Relaxed structures from a DFT study of the gas-phase insertion Al(CH3)3 + SiH2 → Al(SiH2CH3)(CH3)2

They can include metastable forms and fragments. Learned potentials proposed many of the starting structures.

A free molecule (1 Al, 3 C, 11 H and 1 Si atoms, singlet), relaxed in ωB97X-D3(BJ):
16
pbc="F F F"
Al -0.534 0.685 0.047
C -1.898 -0.353 0.994
H -2.145 0.113 1.965
H -1.606 -1.398 1.188
H -2.84 -0.373 0.417
C -0.883 2.577 -0.307
H -1.799 2.697 -0.913
H -1.066 3.123 0.636
H -0.063 3.089 -0.836
C 1.706 -2.176 -0.127
H 0.869 -2.778 -0.515
H 1.686 -2.247 0.972
H 2.645 -2.628 -0.481
Si 1.546 -0.38 -0.682
H 2.733 0.383 -0.183
H 1.651 -0.332 -2.175
